Relaxed structures: amorphous Ge28Sb8Te64

A learned potential made each cell by melting and quenching, and DFT then relaxed it at 0 K.

A cell of the glass, with its volume free (Ge28Sb8Te64), relaxed in r2SCAN+rVV10:
100
Lattice="15.0091 0 0 0 15.0091 0 0 0 15.0091" pbc="T T T"
Te 8.505 3.791 0.207
Te 1.618 4.558 0.561
Te 6.457 0.223 1.01
Te 12.945 12.589 1.168
Ge 14.925 10.924 1.344
Ge 2.579 6.9 1.367
Te 13.967 8.483 1.38
Ge 13.356 3.854 1.695
Te 5.099 6.813 1.942
Ge 9.054 11.432 1.919
Te 3.218 2.829 2.043
Te 9.889 8.994 2.141
Te 6.406 11.079 2.144
Te 11.213 2.148 2.195
Te 11.959 6.101 2.603
Sb 7.817 4.868 2.742
Ge 5.74 13.553 2.832
Te 14.636 0.258 2.883
Te 3.132 13.347 2.96
Ge 3.315 10.519 3.34
Ge 10.309 4.259 3.496
Ge 1.37 2.086 3.746
Ge 14.892 8.402 3.828
Te 2.151 7.168 3.929
Te 7.153 2.48 4.043
Te 0.605 10.966 4.003
Te 9.892 12.556 4.125
Te 14.616 3.994 4.206
Sb 11.453 10.173 4.339
Ge 12.635 2.064 4.66
Ge 7.042 11.183 5.044
Te 7.767 8.082 5.114
Te 6.627 14.02 5.236
Te 14.405 13.864 5.284
Te 13.264 7.403 5.635
Te 3.083 1.474 5.66
Ge 3.858 13.331 5.765
Te 4.358 10.569 5.873
Te 10.895 3.838 5.961
Te 5.175 5.288 6.138
Ge 7.689 3.947 6.36
Sb 10.03 8.878 6.558
Te 10.458 14.809 6.904
Te 14.014 0.906 7.14
Te 12.864 11.351 7.053
Te 2.007 5.149 7.327
Ge 6.649 7.091 7.316
Ge 1.538 0.62 7.664
Te 8.534 11.045 7.739
Ge 13.678 8.9 7.857
Te 14.436 4.329 7.997
Te 1.884 13.06 8.005
Ge 10.722 12.527 8.092
Te 7.129 1.916 8.162
Ge 3.794 3.241 8.182
Te 8.622 5.861 8.541
Te 0.981 9.554 8.931
Ge 9.276 0.508 9.261
Te 5.456 8.331 9.278
Te 10.928 2.656 9.594
Te 12.163 7.597 9.555
Ge 5.621 11.201 9.638
Te 2.04 1.847 9.888
Te 5.591 14.254 9.941
Ge 14.237 6.002 9.965
Te 4.833 4.854 10.177
Sb 1.588 7.21 10.351
Te 11.051 12.657 10.667
Sb 2.778 13.878 10.693
Te 12.982 0.745 10.835
Sb 9.787 10.078 10.791
Te 6.848 2.874 10.979
Te 7.862 7.18 10.974
Te 3.441 11.055 11.287
Te 14.81 13.496 11.826
Ge 9.685 3.16 11.91
Te 14.062 4.245 11.855
Te 10.295 5.789 11.881
Te 7.247 10.949 11.925
Ge 6.762 13.63 12.175
Te 3.184 4.407 12.398
Te 8.5 0.533 12.579
Ge 0.39 7.919 12.744
Te 13.884 10.088 12.712
Te 4.407 8.285 13.059
Te 3.379 0.48 13.356
Te 12.017 0.927 13.412
Te 11.214 9.478 13.383
Ge 11.688 12.27 13.786
Te 5.651 3.986 13.874
Te 13.95 6.077 13.936
Sb 5.072 13.431 14.306
Sb 0.913 14.26 14.264
Te 8.055 7.878 14.359
Ge 2.166 8.453 14.42
Te 14.474 1.734 14.503
Ge 5.807 6.595 14.452
Ge 10.038 6.051 14.649
Te 9.365 13.053 14.905
Te 2.136 11.037 14.953

A cell of the glass, with its volume free (Ge28Sb8Te64), relaxed in r2SCAN+rVV10:
100
Lattice="14.8639 0 0 0 14.8639 0 0 0 14.8639" pbc="T T T"
Ge 11.511 12.82 0.213
Te 14.705 3.001 0.415
Te 2.772 5.122 0.386
Te 8.536 3.192 0.569
Te 1.685 8.978 0.629
Ge 1.184 11.82 0.581
Te 14.773 14.306 1.024
Ge 5.966 11.688 1.155
Ge 6.073 7.756 1.402
Ge 6.08 3.87 1.684
Ge 9.566 5.689 1.791
Ge 3.516 7.662 1.945
Te 3.616 12.731 1.968
Sb 1.604 1.553 2.082
Te 14.7 6.045 2.326
Ge 12.956 3.873 2.369
Te 9.538 8.667 2.841
Te 9.769 2.304 2.918
Te 11.323 12.868 2.864
Te 12.161 9.611 3.184
Te 5.944 0.77 3.257
Te 0.271 10.927 3.288
Ge 8.78 14.628 3.336
Te 7.214 5.687 3.398
Te 7.13 11.399 3.383
Ge 13.981 13.469 3.499
Te 3.123 3.991 3.785
Ge 13.221 7.367 4.026
Te 14.031 2.139 4.259
Te 3.138 8.405 4.504
Ge 5.032 13.252 4.529
Ge 2.645 11.163 4.74
Ge 4.131 1.811 4.892
Te 11.709 5.556 5.134
Te 2.434 14.71 5.101
Sb 7.686 2.91 5.232
Ge 5.976 8.248 5.198
Te 9.158 8.479 5.603
Te 9.252 0.574 5.903
Te 1.783 5.066 6.083
Te 14.429 8.087 6.243
Ge 14 10.763 6.352
Te 8.58 11.104 6.402
Sb 13.996 3.847 6.494
Te 13.041 14.196 6.456
Te 5.675 10.638 6.738
Te 5.237 6.476 7.13
Ge 5.61 14.337 7.092
Te 5.304 2.301 7.203
Ge 11.829 7.567 7.282
Te 1.681 11.01 7.345
Te 9.103 4.397 7.378
Te 11.183 12.328 7.458
Ge 1.618 13.785 7.869
Te 1.242 2.066 8.075
Te 11.971 1.3 8.194
Te 7.944 13.871 8.386
Ge 7.413 6.13 8.454
Te 12.685 10.414 8.797
Te 1.301 6.352 8.87
Te 4.019 13.455 9.07
Te 8.628 8.38 9.154
Ge 6.446 9.982 9.186
Te 12.091 5.725 9.306
Ge 14.128 1.172 9.62
Sb 7.642 2.524 9.894
Ge 1.294 4 9.985
Sb 3.797 1.362 10.427
Te 14.056 7.541 10.55
Te 0.096 13.702 10.458
Te 4.51 8.939 10.56
Te 7.071 12.176 10.576
Te 7.025 5.129 10.817
Te 11.131 13.151 11.091
Te 10.159 2.506 11.214
Te 3.457 4.157 11.311
Te 14.155 3.025 11.437
Ge 9.544 11.047 11.561
Te 0.857 9.876 11.743
Te 6.179 1.139 11.964
Te 11.633 8.628 12.059
Te 6.745 8.742 12.242
Sb 10.297 6.136 12.294
Sb 1.671 0.474 12.363
Sb 9.594 0.087 12.554
Ge 2.544 8.281 13.006
Te 2.816 12.793 12.964
Te 0.878 6.077 13.251
Te 13.493 11.347 13.973
Te 12.001 5.02 14.288
Te 9.388 11.389 14.35
Te 11.634 0.523 14.448
Te 5.159 9.703 14.379
Te 5.545 5.748 14.48
Te 8.576 7.161 14.535
Te 6.814 13.669 14.553
Te 3.541 1.825 14.703
Ge 11.93 9.205 14.715
Ge 4.259 14.194 14.708
Ge 13.68 7.095 14.814

A cell of the glass, with its volume free (Ge28Sb8Te64), relaxed in r2SCAN+rVV10:
100
Lattice="14.9486 0 0 0 14.9486 0 0 0 14.9486" pbc="T T T"
Te 14.037 12.913 0.332
Te 6.741 3.888 0.47
Ge 1.922 2.826 0.558
Te 7.04 12.53 0.632
Te 14.315 2.162 0.728
Te 4.275 9.172 1.419
Te 2.454 11.277 1.397
Ge 0.531 14.862 1.516
Te 3.139 0.692 1.589
Te 12.126 7.892 1.607
Te 2.787 4.92 1.918
Sb 14.614 9.48 1.863
Te 10.687 14.572 2.167
Sb 9.499 11.709 2.425
Te 8.127 8.912 2.632
Ge 12.278 5.098 2.676
Ge 12.825 13.148 2.712
Ge 4.943 2.889 2.823
Te 7.241 0.993 2.884
Te 9.53 5.147 2.879
Ge 5.949 10.571 3.021
Te 1.472 8.403 3.847
Te 11.974 11.011 3.897
Te 14.738 14.377 3.98
Te 5.895 5.118 4.209
Te 12.076 2.457 4.25
Te 5.685 14.03 4.366
Te 0.759 4.24 4.701
Ge 9.757 3.531 4.888
Te 12.406 6.739 4.892
Ge 0.023 6.717 5.126
Ge 8.095 1.686 5.237
Te 3.748 1.938 5.214
Te 8.999 8.187 5.177
Te 5.183 8.975 5.24
Te 7.907 12.533 5.211
Te 2.86 12.636 5.473
Ge 3.941 4.655 6.229
Te 11.793 14.506 6.232
Sb 13.454 3.773 6.383
Ge 9.164 14.622 6.366
Ge 5.985 1.865 6.572
Ge 7.468 5.765 6.575
Te 14.334 11.077 6.624
Ge 3.76 10.591 6.742
Ge 7.355 9.676 6.839
Te 9.88 4.621 7.258
Ge 1.486 9.594 7.448
Te 0.61 7.098 7.681
Te 14.408 1.558 7.85
Sb 11.906 8.929 7.853
Te 5.924 3.971 8.075
Te 4.093 7.22 8.067
Te 2.328 14.044 8.072
Te 5.651 14.866 8.224
Te 10.163 10.991 8.547
Ge 11.342 13.305 8.516
Te 6.897 7.563 8.665
Te 5.286 11.123 8.737
Ge 0.22 12.475 8.693
Te 1.992 3.625 8.903
Te 9.026 14.47 9.002
Sb 11.928 2.215 9.381
Te 9.934 7.36 9.402
Te 12.77 4.949 9.774
Ge 3.457 5.583 10.035
Te 1.473 10.503 10.014
Te 13.567 8.362 10.092
Te 13.29 13.301 10.288
Ge 3.512 12.309 10.402
Ge 5.018 1.387 10.452
Te 2.193 0.946 10.575
Te 8.942 3.042 10.817
Sb 0.179 4.303 11.321
Te 1.597 6.809 11.391
Te 5.686 5.373 11.504
Ge 9.734 8.67 11.705
Te 7.894 10.576 11.794
Te 5.952 14.079 11.762
Te 12.969 1.758 11.98
Te 12.254 9.552 12.302
Ge 11.384 3.993 12.485
Te 9.997 14.234 12.64
Te 4.188 10.649 12.707
Te 1.696 14.008 12.703
Ge 8.773 1.677 12.95
Te 3.029 3.333 13.157
Te 4.993 7.148 13.496
Te 9.507 6.813 13.57
Sb 1.486 10.767 13.656
Ge 8.797 12.069 13.754
Te 6.376 1.469 13.945
Te 13.581 5.212 13.879
Sb 4.243 13.281 13.924
Ge 12.066 7.338 13.997
Te 0.687 8.158 14.496
Ge 11.799 0.455 14.621
Ge 4.405 4.921 14.747
Te 10.249 2.745 14.84
Te 10.814 10.913 14.927

A cell of the glass, with its volume free (Ge28Sb8Te64), relaxed in r2SCAN+rVV10:
100
Lattice="14.9085 0 0 0 14.9085 0 0 0 14.9085" pbc="T T T"
Ge 3.993 5.17 0.155
Te 11.479 11.07 0.639
Te 4.804 13.612 0.579
Te 9.47 1.672 0.729
Sb 14.309 9.178 0.713
Te 5.743 7.192 0.782
Te 12.212 2.415 1.187
Te 1.519 7.327 1.343
Ge 1.8 12.193 1.422
Te 12.441 13.508 1.492
Ge 4.154 1.781 1.78
Te 0.303 3.515 1.805
Te 12.384 6.593 1.886
Ge 10.086 14.492 2.184
Te 3.91 10.572 2.343
Te 8.237 12.633 2.484
Te 3.449 4.285 2.77
Te 8.702 8.497 2.93
Ge 10.078 10.771 2.852
Te 2.247 0.057 3.046
Te 0.009 10.963 3.083
Te 9.182 4.478 3.344
Ge 14.103 5.279 3.386
Te 6.223 1.624 3.55
Ge 11.21 2.817 3.554
Ge 10.501 6.695 3.687
Ge 1.949 8.913 3.651
Ge 14.833 1.715 4.069
Sb 5.967 4.652 4.085
Te 10.381 0.584 4.598
Te 4.292 7.26 4.646
Te 3.869 13.669 4.888
Ge 12.998 9.333 5.113
Te 11.225 11.445 5.072
Te 12.923 3.788 5.241
Te 0.324 6.855 5.205
Te 6.492 10.791 5.337
Te 1.882 2.572 5.733
Te 14.695 13.872 5.694
Ge 4.773 1.292 5.858
Te 11.376 7.244 6.09
Sb 9 9.193 6.119
Te 2.515 10.412 6.108
Sb 2.605 5.344 6.365
Te 7.509 6.833 6.688
Ge 4.881 8.973 6.708
Te 5.418 3.985 6.78
Ge 2.144 13.128 7.019
Te 9.467 3.148 7.335
Te 6.904 0.042 7.414
Te 13.624 10.049 7.625
Ge 7.104 12.156 7.587
Ge 1.038 8.672 7.655
Ge 13.676 14.593 7.971
Te 11.193 13.765 8.258
Ge 9.362 5.752 8.382
Te 14.005 2.209 8.564
Te 2.931 0.827 8.685
Te 4.169 6.774 8.83
Te 9.058 10.445 8.764
Te 4.799 11.894 8.863
Ge 7.379 2.645 9.018
Te 14.465 6.109 9.082
Sb 11.261 2.115 9.526
Te 3.234 4.166 9.634
Te 14.87 12.946 9.621
Sb 5.248 14.465 9.892
Te 10.469 8.054 9.963
Te 1.453 9.812 10.125
Ge 13.485 8.461 10.234
Te 7.388 5.26 10.285
Ge 1.469 14.749 10.669
Te 11.548 4.623 10.852
Ge 1.08 5.074 10.908
Ge 3.329 8.184 10.859
Ge 11.215 13.283 10.867
Te 8.644 12.821 11.2
Te 8.641 1.598 11.33
Te 5.696 9.162 11.458
Ge 9.19 4.097 11.835
Te 12.488 11.226 11.937
Te 3.143 13.108 11.898
Ge 14.785 1.071 12.219
Te 12.123 0.532 12.251
Ge 10.95 9.081 12.329
Te 3.978 2.12 12.48
Te 2.354 6.613 12.672
Te 0.089 3.609 12.845
Te 12.998 7.616 13.045
Sb 7.279 6.966 13.247
Te 5.363 11.171 13.439
Ge 3.203 0.007 13.83
Te 5.9 3.482 14.012
Te 8.922 9.221 13.965
Te 1.032 10.856 13.963
Te 8.705 12.932 13.983
Te 6.987 0.141 14.337
Te 9.084 4.917 14.304
Te 0.684 0.103 14.603
Sb 3.454 9.226 14.768

A cell of the glass, with its volume free (Ge28Sb8Te64), relaxed in r2SCAN+rVV10:
100
Lattice="14.9905 0 0 0 14.9905 0 0 0 14.9905" pbc="T T T"
Te 14.956 7.145 0.293
Te 2.765 10.259 0.3
Te 4.279 6.251 0.354
Te 10.541 13.372 0.688
Ge 1.865 5.42 0.753
Sb 7.703 13.102 0.97
Ge 11.685 2.102 1.318
Te 14.291 1.07 1.582
Ge 2.634 2.204 1.633
Te 0.316 9.768 1.553
Te 5.236 2.635 1.748
Te 11.954 4.79 1.835
Te 6.994 10.455 1.956
Te 4.838 13.887 2.106
Ge 2.14 14.686 2.085
Te 11.246 10.238 2.566
Ge 4.595 5.15 2.888
Te 7.228 6.449 2.941
Te 8.613 2.449 3.07
Te 1.677 4.242 3.128
Te 0.414 12.506 3.15
Te 3.243 7.829 3.393
Te 13.157 14.241 3.496
Ge 5.517 0.88 3.933
Ge 5.71 12.054 3.943
Te 8.671 13.4 4.096
Sb 10.376 7.69 4.235
Te 3.156 11.215 4.351
Ge 5.738 8.238 4.51
Ge 13.622 10.455 4.483
Ge 7.92 4.485 4.587
Sb 10.296 0.805 4.691
Te 14.508 6.456 4.7
Ge 10.293 11.408 4.664
Te 2.873 0.708 4.9
Ge 1.7 7.681 5.542
Te 5.674 3.902 5.763
Ge 3.388 13.338 5.943
Te 12.693 8.195 5.954
Te 9.063 9.511 6.005
Te 12.328 12.327 6.026
Te 12.373 3.123 6.102
Te 9.799 5.307 6.143
Te 14.708 1.521 6.334
Ge 5.327 6.502 6.341
Te 0.771 9.992 6.376
Te 5.944 13.558 6.359
Te 1.48 3.673 6.923
Te 8.889 0.986 7.139
Te 4.542 10.141 7.524
Te 2.988 6.535 7.566
Te 1.674 13.208 7.942
Te 7.174 6.987 8.185
Sb 4.842 1.081 8.261
Sb 11.42 1.585 8.317
Te 13.534 6.144 9.085
Ge 2.628 11.007 9.114
Ge 0.476 4.34 9.237
Te 5.509 3.711 9.321
Ge 6.155 9.136 9.309
Te 0.665 9.27 9.426
Te 7.961 11.012 9.573
Te 2.579 0.858 9.994
Te 10.128 3.475 9.99
Te 6.838 0.037 10.197
Te 14.155 2.3 10.242
Te 12.114 10.326 10.445
Te 9.814 7.322 10.592
Ge 12.506 4.295 10.665
Te 14.729 13.568 10.829
Ge 3.523 3.111 10.938
Te 2.043 5.261 11.141
Te 10.334 13.767 11.249
Ge 9.624 9.863 11.276
Te 3.796 11.732 11.342
Ge 7.191 2.562 11.487
Te 4.843 8.74 11.615
Te 5.739 6.072 11.795
Ge 12.603 12.523 11.818
Ge 12.981 7.829 11.852
Te 0.653 8.618 12.273
Ge 8.152 6.654 12.491
Sb 5.422 14.752 12.705
Te 13.34 5.049 13.027
Te 4.902 2.675 13.118
Sb 1.385 11.543 13.09
Te 7.153 12.103 13.291
Te 11.662 1.976 13.59
Ge 10.093 14.875 13.608
Sb 14.504 14.989 13.717
Te 9.08 4.622 13.793
Ge 9.631 10.348 13.804
Te 7.702 0.936 14.1
Te 2.244 14.267 14.23
Te 11.719 8.412 14.348
Te 1.564 3.155 14.389
Ge 5.717 10.055 14.398
Te 13.486 12.362 14.358
Ge 11.311 5.794 14.537
Te 7.908 8.378 14.477

A cell of the glass, with its volume free (Ge28Sb8Te64), relaxed in r2SCAN+rVV10:
100
Lattice="14.9822 0 0 0 14.9822 0 0 0 14.9822" pbc="T T T"
Te 14.163 10.401 0.203
Te 9.162 7.168 0.304
Te 1.182 14.366 0.291
Te 9.187 13.659 0.522
Te 13.497 6.503 0.609
Te 7.104 10.667 0.645
Te 4.894 14.615 1.122
Te 14.228 3.503 1.375
Ge 9.298 3.755 1.939
Ge 1.317 10.003 1.912
Te 2.545 6.051 2.007
Ge 2.912 12.963 2.003
Te 6.637 3.906 2.086
Ge 0.379 7.613 2.152
Sb 12.767 11.965 2.255
Te 14.628 0.894 2.577
Te 10.089 1.366 2.587
Te 10.992 9.852 2.683
Te 6.34 7.954 3.014
Ge 6.725 14.314 3.128
Te 9.902 5.693 3.574
Ge 6.198 1.811 3.774
Ge 4.015 7.061 3.906
Te 14.962 11.285 3.939
Ge 0.637 4.473 3.977
Te 3.617 2.422 4.145
Te 2.497 14.716 4.087
Te 13.946 6.651 4.165
Te 9.495 11.776 4.163
Ge 7.33 5.585 4.339
Te 13.508 2.652 4.666
Te 4.893 13.513 4.954
Te 12.45 13.976 5.145
Te 2.89 9.074 5.162
Sb 7.073 9.735 5.248
Sb 9.891 1.52 5.484
Te 4.576 5.107 5.65
Te 7.351 2.764 5.991
Te 8.956 7.864 6.204
Ge 0.626 7.634 6.321
Te 13.242 9.937 6.327
Te 8.587 14.125 6.266
Ge 10.728 12.347 6.542
Te 1.925 5.184 6.632
Te 0.269 1.851 6.809
Ge 14.279 14.397 7.006
Te 5.007 8.521 7.121
Te 1.456 12.785 7.128
Ge 11.245 4.766 7.245
Te 13.836 5.628 7.928
Sb 4.902 11.528 7.926
Ge 4.368 1.522 8.016
Ge 14.935 10.903 8.103
Te 7.754 11.238 8.143
Te 11.297 2.335 8.484
Te 7.805 8.512 8.792
Te 11.927 9.116 8.795
Te 1.429 8.929 8.938
Te 5.694 14.235 8.883
Te 1.936 0.927 9.232
Te 13.038 14.325 9.294
Te 10.237 6.035 9.397
Te 7.898 4.455 9.649
Sb 14.029 7.627 9.996
Ge 13.962 12.044 10.089
Sb 14.225 3.457 10.196
Ge 3.315 13.573 10.215
Te 5.327 2.72 10.342
Te 1.658 4.849 10.541
Te 4.25 10.809 10.601
Sb 9.984 2.809 10.947
Te 4.954 6.678 10.856
Te 9.541 14.935 11.055
Ge 2.644 2.447 11.45
Ge 6.577 9.557 11.433
Te 11.996 11.144 11.524
Ge 6.389 0.566 11.603
Te 1.038 11.934 11.754
Te 12.759 5.266 11.935
Te 7.514 12.099 11.95
Ge 7.067 5.583 12.282
Te 0.067 1.696 12.507
Te 8.876 7.689 12.556
Te 4.006 14.699 12.606
Ge 3.642 6.281 13.076
Te 12.386 13.485 13.105
Te 1.518 7.818 13.203
Ge 14.845 5.801 13.424
Ge 9.34 0.553 13.646
Te 7.251 2.068 13.721
Ge 5.715 9.34 13.822
Ge 14.716 12.657 13.897
Sb 9.318 11.272 13.988
Ge 0.753 3.61 14.149
Te 3.395 3.795 14.073
Ge 5.478 12.803 14.082
Te 11.536 1.817 14.156
Te 3.579 10.859 14.213
Te 10.328 4.464 14.634
Te 5.591 6.899 14.738
